Relaxed point defects in Bi2PbTe4 (R-3m)

Each is one defect in a periodic cell, named by the atoms that it adds and removes. Nearby atoms may have rearranged, and its site needn't be the most stable one. Unless it was free, the lattice is the bulk crystal's, which may come from another functional.

Pb in place of one Te atom (Bi14Pb8Te27, charge -1, atomic moments summing to 0.6 μB), relaxed in r2SCAN+rVV10:
49
Lattice="-11.1124 -3.8494 0 -8.8899 7.6989 0 -2.2225 -1.2831 -14.163" pbc="T T T"
Pb -6.617 -1.264 -14.153
Pb -15.6 -1.276 -14.119
Pb -11.123 -1.337 -14.137
Pb -13.336 2.54 -14.143
Pb -17.775 2.591 -14.109
Te -17.784 -0.02 -12.294
Te -13.333 0.026 -12.277
Te -8.881 -0.003 -12.266
Te -4.419 -0.001 -12.271
Te -15.571 3.85 -12.298
Te -11.122 3.862 -12.297
Te -11.142 -3.862 -12.238
Bi -8.865 -2.585 -10.294
Bi -15.558 1.317 -10.284
Bi -11.109 1.311 -10.293
Bi -6.633 1.284 -10.291
Bi -13.332 -2.606 -10.021
Bi -8.976 5.145 -10.007
Bi -13.225 5.194 -10.023
Te -6.668 -1.258 -8.593
Te -15.564 -1.217 -8.582
Te -11.054 -1.231 -8.604
Te -8.852 2.534 -8.583
Te -17.745 2.583 -8.584
Te -13.323 2.565 -8.581
Pb -11.083 6.454 -8.145
Te -11.144 3.876 -5.657
Te -11.111 -3.868 -5.611
Te -13.368 -0.032 -5.626
Te -8.903 -0.026 -5.619
Te -4.452 -0.036 -5.633
Te -15.59 3.831 -5.619
Te -6.707 3.814 -5.614
Bi -13.344 -2.588 -3.954
Bi -11.141 1.256 -3.965
Bi -8.875 -2.536 -3.922
Bi -15.568 1.283 -3.947
Bi -6.698 1.292 -3.936
Bi -13.353 5.112 -3.948
Bi -8.893 5.13 -3.943
Te -6.669 -1.285 -1.963
Te -11.106 -1.246 -1.989
Te -17.785 2.565 -1.974
Te -13.347 2.559 -1.997
Te -8.899 2.552 -1.988
Te -4.441 2.557 -1.972
Te -11.114 6.425 -1.97
Pb -19.997 3.85 -0.009
Pb -6.68 3.877 -0.01

Bi in place of one Pb atom (Bi33Pb15Te64, charge +1), relaxed in r2SCAN+rVV10:
112
Lattice="8.8899 -5.1326 -14.163 0 10.2652 -14.163 8.8899 5.1326 14.163" pbc="T T T"
Te 8.886 5.132 -22.636
Te 8.895 2.567 -19.857
Te 6.672 6.418 -19.86
Te 11.123 6.421 -19.856
Bi 8.891 0.016 -18.171
Bi 4.465 7.685 -18.173
Bi 13.32 7.687 -18.169
Bi 6.66 3.84 -18.141
Bi 11.125 3.842 -18.141
Bi 8.89 7.707 -18.142
Te 8.889 -2.609 -16.081
Te 6.668 1.287 -16.128
Te 11.108 1.29 -16.129
Te 4.446 5.142 -16.128
Te 8.889 5.139 -16.126
Te 13.334 5.14 -16.129
Te 2.184 9.011 -16.084
Te 6.664 8.986 -16.129
Te 11.111 8.984 -16.13
Te 15.606 9.012 -16.075
Pb 11.117 -1.267 -14.162
Pb 4.443 2.566 -14.162
Pb 8.887 2.571 -14.16
Pb 2.229 6.406 -14.161
Pb 6.669 6.416 -14.16
Pb 11.109 6.413 -14.16
Pb 13.319 10.261 -14.165
Te 8.886 -0.002 -12.198
Te 6.665 3.846 -12.195
Te 11.112 3.844 -12.195
Te 4.445 7.698 -12.198
Te 8.89 7.695 -12.194
Te 13.336 7.691 -12.197
Bi 8.88 -2.554 -10.167
Bi 6.666 1.294 -10.171
Bi 11.103 1.292 -10.171
Bi 4.45 5.14 -10.172
Bi 8.887 5.136 -10.166
Bi 13.325 5.135 -10.17
Bi 2.226 8.981 -10.167
Bi 6.67 8.979 -10.17
Bi 11.107 8.977 -10.17
Bi 15.548 8.981 -10.163
Te 6.657 -1.281 -8.467
Te 11.105 -1.284 -8.47
Te 4.438 2.568 -8.469
Te 8.883 2.566 -8.463
Te 13.327 2.565 -8.468
Te 2.218 6.414 -8.467
Te 6.664 6.415 -8.462
Te 11.106 6.414 -8.462
Te 15.55 6.411 -8.466
Te 4.441 10.263 -8.468
Te 8.885 10.264 -8.467
Te 13.327 10.263 -8.466
Te 4.451 0.002 -5.696
Te 8.892 0.002 -5.695
Te 13.338 0.003 -5.693
Te 11.114 3.85 -5.699
Te 2.228 3.854 -5.695
Te 6.672 3.851 -5.701
Te 15.56 3.851 -5.695
Te 4.452 7.701 -5.694
Te 8.895 7.699 -5.698
Te 13.339 7.698 -5.692
Te 6.672 11.548 -5.691
Te 11.119 11.548 -5.695
Bi 2.229 1.284 -3.998
Bi 6.671 1.288 -3.992
Bi 11.108 1.286 -3.991
Bi 15.553 1.285 -3.993
Bi 4.453 5.13 -3.992
Bi 8.891 5.128 -3.996
Bi 13.328 5.126 -3.99
Bi 6.675 8.973 -3.989
Bi 11.111 8.971 -3.99
Bi 8.896 12.818 -3.994
Te 4.442 2.574 -1.966
Te 8.887 2.569 -1.966
Te 13.332 2.568 -1.964
Te 6.666 6.419 -1.966
Te 11.111 6.419 -1.965
Te 8.891 10.267 -1.963
Bi 0 0.001 0.001
Pb 4.458 0.004 0.001
Pb 8.888 -0.001 0
Pb 11.108 3.848 -0.001
Pb 6.668 3.85 -0.002
Pb 15.547 3.86 0.001
Pb 4.444 7.699 0.001
Pb 8.889 7.694 -0.001
Pb 6.661 11.533 0.001
Te 2.173 1.255 1.914
Te 15.595 1.254 1.922
Te 8.888 12.876 1.92
Te 6.666 1.28 1.968
Te 11.113 1.278 1.967
Te 4.444 5.125 1.968
Te 8.888 5.126 1.965
Te 13.33 5.124 1.967
Te 6.67 8.977 1.968
Te 11.109 8.979 1.968
Bi 4.458 2.579 4.008
Bi 8.887 2.558 3.979
Bi 13.312 2.58 4.011
Bi 6.653 6.424 3.98
Bi 11.117 6.425 3.98
Bi 8.887 10.25 4.011
Te 6.656 3.844 5.694
Te 11.106 3.848 5.698
Te 8.883 7.699 5.696
Te 8.892 5.132 8.474

Te in place of one Pb atom (Bi32Pb15Te65, charge +2), relaxed in r2SCAN+rVV10:
112
Lattice="8.8899 -5.1326 -14.163 0 10.2652 -14.163 8.8899 5.1326 14.163" pbc="T T T"
Te 8.882 5.13 -22.62
Te 8.901 2.572 -19.853
Te 6.68 6.419 -19.857
Te 11.133 6.429 -19.846
Bi 8.895 0.027 -18.176
Bi 4.48 7.68 -18.181
Bi 13.317 7.684 -18.169
Bi 6.66 3.839 -18.129
Bi 11.135 3.841 -18.129
Bi 8.894 7.715 -18.128
Te 6.67 1.284 -16.129
Te 11.105 1.288 -16.13
Te 4.446 5.143 -16.129
Te 8.89 5.138 -16.123
Te 13.333 5.14 -16.128
Te 6.66 8.984 -16.129
Te 11.112 8.982 -16.128
Te 8.887 -2.645 -16.045
Te 2.151 9.025 -16.047
Te 15.642 9.033 -16.026
Pb 11.124 -1.251 -14.161
Pb 4.443 2.566 -14.16
Pb 8.887 2.575 -14.156
Pb 13.333 2.566 -14.161
Pb 2.238 6.391 -14.16
Pb 6.672 6.415 -14.158
Pb 11.106 6.411 -14.155
Pb 13.3 10.26 -14.159
Te 8.883 -0.002 -12.197
Te 6.665 3.846 -12.194
Te 11.112 3.845 -12.193
Te 4.445 7.698 -12.198
Te 8.892 7.696 -12.192
Te 13.336 7.693 -12.193
Bi 8.875 -2.543 -10.153
Bi 6.664 1.302 -10.169
Bi 11.096 1.295 -10.171
Bi 4.453 5.138 -10.172
Bi 8.884 5.135 -10.16
Bi 13.313 5.132 -10.169
Bi 2.232 8.974 -10.154
Bi 6.668 8.972 -10.169
Bi 11.097 8.969 -10.167
Bi 15.535 8.974 -10.148
Te 6.651 -1.283 -8.459
Te 11.099 -1.287 -8.468
Te 4.428 2.564 -8.47
Te 8.876 2.561 -8.458
Te 13.321 2.558 -8.468
Te 2.213 6.41 -8.463
Te 6.656 6.411 -8.458
Te 11.1 6.408 -8.455
Te 15.545 6.406 -8.461
Te 4.434 10.258 -8.463
Te 8.878 10.26 -8.465
Te 13.321 10.26 -8.458
Te 4.456 0.005 -5.701
Te 8.898 0.005 -5.69
Te 13.342 0.007 -5.692
Te 2.233 3.859 -5.698
Te 6.677 3.856 -5.704
Te 11.121 3.853 -5.702
Te 15.564 3.854 -5.695
Te 4.456 7.707 -5.69
Te 8.901 7.703 -5.701
Te 13.347 7.701 -5.687
Te 11.126 11.548 -5.698
Te 6.677 11.551 -5.689
Bi 2.242 1.29 -4.011
Bi 6.679 1.296 -3.99
Bi 11.108 1.293 -3.988
Bi 15.545 1.292 -4.003
Bi 4.464 5.132 -3.989
Bi 8.894 5.13 -3.999
Bi 13.323 5.127 -3.986
Bi 6.681 8.969 -3.986
Bi 11.111 8.963 -3.988
Bi 8.901 12.809 -4.005
Te 4.438 2.571 -1.965
Te 8.884 2.569 -1.966
Te 13.331 2.566 -1.96
Te 6.665 6.419 -1.965
Te 11.112 6.418 -1.965
Te 8.892 10.267 -1.961
Te 0 0 0.002
Pb 4.475 0.005 0.002
Pb 8.887 0 0.003
Pb 11.104 3.85 0
Pb 6.669 3.852 -0.004
Pb 15.538 3.873 0.003
Pb 8.889 7.689 -0.001
Pb 6.65 11.516 0.004
Te 2.134 1.232 1.867
Te 15.625 1.238 1.889
Te 8.89 12.91 1.886
Te 6.662 1.282 1.971
Te 11.116 1.281 1.972
Te 4.442 5.125 1.97
Te 8.884 5.126 1.964
Te 13.329 5.121 1.971
Te 6.671 8.976 1.972
Te 11.105 8.98 1.971
Bi 8.882 2.549 3.971
Bi 4.459 2.58 4.013
Bi 13.297 2.585 4.023
Bi 6.642 6.424 3.971
Bi 11.115 6.426 3.971
Bi 8.882 10.238 4.018
Te 6.644 3.836 5.688
Te 11.096 3.845 5.699
Te 8.875 7.693 5.696
Te 8.895 5.136 8.462

Pb in place of one Bi atom (Bi31Pb17Te64, charge -1), relaxed in r2SCAN+rVV10:
112
Lattice="8.8899 -5.1326 -14.163 0 10.2652 -14.163 8.8899 5.1326 14.163" pbc="T T T"
Te 8.885 5.132 -22.627
Te 8.892 2.573 -19.837
Te 6.675 6.415 -19.838
Te 11.112 6.418 -19.838
Bi 8.892 0.001 -18.14
Bi 6.669 3.847 -18.127
Bi 11.115 3.846 -18.132
Bi 4.449 7.694 -18.139
Bi 8.89 7.698 -18.13
Bi 13.332 7.696 -18.139
Te 8.89 -2.563 -16.116
Te 6.668 1.284 -16.114
Te 11.11 1.285 -16.113
Te 4.443 5.139 -16.113
Te 8.894 5.138 -16.088
Te 13.338 5.143 -16.114
Te 2.222 8.986 -16.115
Te 6.663 8.987 -16.113
Te 11.116 8.991 -16.113
Te 15.558 8.989 -16.116
Pb 8.889 -5.132 -14.158
Pb 6.664 -1.28 -14.154
Pb 11.115 -1.279 -14.155
Pb 2.223 6.411 -14.154
Pb 15.555 6.413 -14.153
Pb 4.45 2.568 -14.139
Pb 8.889 2.58 -14.132
Pb 13.331 2.571 -14.139
Pb 6.678 6.409 -14.132
Pb 11.101 6.413 -14.134
Pb 8.887 10.263 -14.139
Te 8.89 -0.007 -12.195
Te 6.631 3.824 -12.222
Te 11.142 3.829 -12.22
Te 4.443 7.697 -12.195
Te 8.887 7.736 -12.221
Te 13.335 7.699 -12.193
Bi 8.888 -2.56 -10.165
Pb 8.887 5.136 -10.161
Bi 2.222 8.986 -10.165
Bi 15.553 8.985 -10.165
Bi 6.694 1.297 -10.142
Bi 11.077 1.305 -10.144
Bi 4.47 5.155 -10.143
Bi 13.304 5.159 -10.14
Bi 11.112 8.949 -10.138
Bi 6.66 8.951 -10.143
Te 6.658 -1.291 -8.465
Te 11.109 -1.285 -8.465
Te 4.449 2.57 -8.459
Te 13.319 2.573 -8.459
Te 2.211 6.414 -8.467
Te 15.557 6.415 -8.463
Te 8.883 10.249 -8.459
Te 4.437 10.269 -8.465
Te 13.33 10.265 -8.462
Te 8.881 2.506 -8.426
Te 6.61 6.44 -8.428
Te 11.159 6.445 -8.421
Te 4.45 -0.002 -5.682
Te 8.896 -0.017 -5.681
Te 13.34 0.003 -5.682
Te 6.668 3.849 -5.702
Te 2.226 3.853 -5.682
Te 11.117 3.85 -5.703
Te 15.564 3.853 -5.683
Te 4.433 7.711 -5.684
Te 8.894 7.701 -5.701
Te 13.358 7.713 -5.679
Te 6.67 11.554 -5.681
Te 11.118 11.552 -5.682
Bi 2.227 1.281 -3.982
Bi 6.675 1.284 -3.983
Bi 11.106 1.285 -3.982
Bi 15.556 1.283 -3.981
Bi 4.453 5.135 -3.983
Bi 8.891 5.129 -3.982
Bi 13.33 5.134 -3.983
Bi 6.668 8.972 -3.983
Bi 11.113 8.972 -3.982
Bi 8.891 12.827 -3.981
Te 4.444 2.573 -1.958
Te 8.889 2.581 -1.974
Te 13.336 2.572 -1.959
Te 6.675 6.415 -1.972
Te 11.102 6.414 -1.977
Te 8.888 10.271 -1.957
Pb 4.448 0.003 0.008
Pb 13.33 0.004 0.01
Pb 11.113 3.847 0.017
Pb 6.666 3.85 0.016
Pb 8.889 7.7 0.016
Te 2.22 1.28 1.964
Te 6.662 1.284 1.962
Te 11.109 1.285 1.962
Te 15.557 1.28 1.965
Te 4.444 5.126 1.962
Te 8.889 5.128 1.97
Te 13.327 5.122 1.959
Te 6.669 8.978 1.961
Te 11.104 8.975 1.96
Te 8.889 12.829 1.964
Bi 4.441 2.572 3.994
Bi 8.885 2.557 3.993
Bi 13.329 2.567 3.993
Bi 6.654 6.427 3.991
Bi 11.12 6.425 3.992
Bi 8.887 10.269 3.992
Te 11.106 3.848 5.694
Te 6.662 3.851 5.696
Te 8.884 7.698 5.694
Te 8.894 5.135 8.483
